Relaxed structures from a DFT study of the MnP-type NiSi(010) / 4 atomic planes of bcc Ta(110) / bcc W(110) junction

They can include metastable forms and reference structures, such as a clean host or a free molecule. Learned potentials proposed many of the starting structures, and made any amorphous part.

One of the parted halves (W60), relaxed in r2SCAN with the first 24 atoms held:
60
Lattice="5.5295 0 0 0 15.4288 0 0 0 45" pbc="T T F"
W 0.186 0.948 34.962
W 2.95 0.948 34.962
W 1.107 3.519 34.962
W 3.872 3.519 34.962
W 2.029 6.091 34.962
W 4.793 6.091 34.962
W 0.186 8.662 34.962
W 2.95 8.662 34.962
W 1.107 11.233 34.962
W 3.872 11.233 34.962
W 2.029 13.805 34.962
W 4.793 13.805 34.962
W 2.029 2.233 37.201
W 4.793 2.233 37.201
W 0.186 4.805 37.201
W 2.95 4.805 37.201
W 1.107 7.376 37.201
W 3.872 7.376 37.201
W 2.029 9.948 37.201
W 4.793 9.948 37.201
W 0.186 12.519 37.201
W 2.95 12.519 37.201
W 1.107 15.091 37.201
W 3.872 15.091 37.201
W 2.031 2.231 28.314
W 4.796 2.232 28.314
W 0.187 4.803 28.313
W 2.952 4.803 28.313
W 1.109 7.375 28.314
W 3.874 7.375 28.314
W 2.031 9.946 28.313
W 4.796 9.946 28.314
W 0.188 12.517 28.314
W 2.953 12.518 28.313
W 1.108 15.089 28.314
W 3.873 15.09 28.314
W 0.187 0.947 30.475
W 2.952 0.946 30.475
W 1.109 3.518 30.475
W 3.873 3.518 30.475
W 2.03 6.089 30.474
W 4.795 6.09 30.474
W 0.187 8.661 30.474
W 2.952 8.661 30.474
W 1.109 11.232 30.474
W 3.874 11.232 30.474
W 2.03 13.804 30.475
W 4.795 13.804 30.475
W 2.029 2.233 32.72
W 4.794 2.233 32.72
W 0.186 4.804 32.72
W 2.951 4.805 32.72
W 1.108 7.376 32.72
W 3.873 7.376 32.72
W 2.03 9.947 32.72
W 4.794 9.947 32.72
W 0.186 12.519 32.72
W 2.951 12.519 32.72
W 1.108 15.09 32.72
W 3.873 15.09 32.72
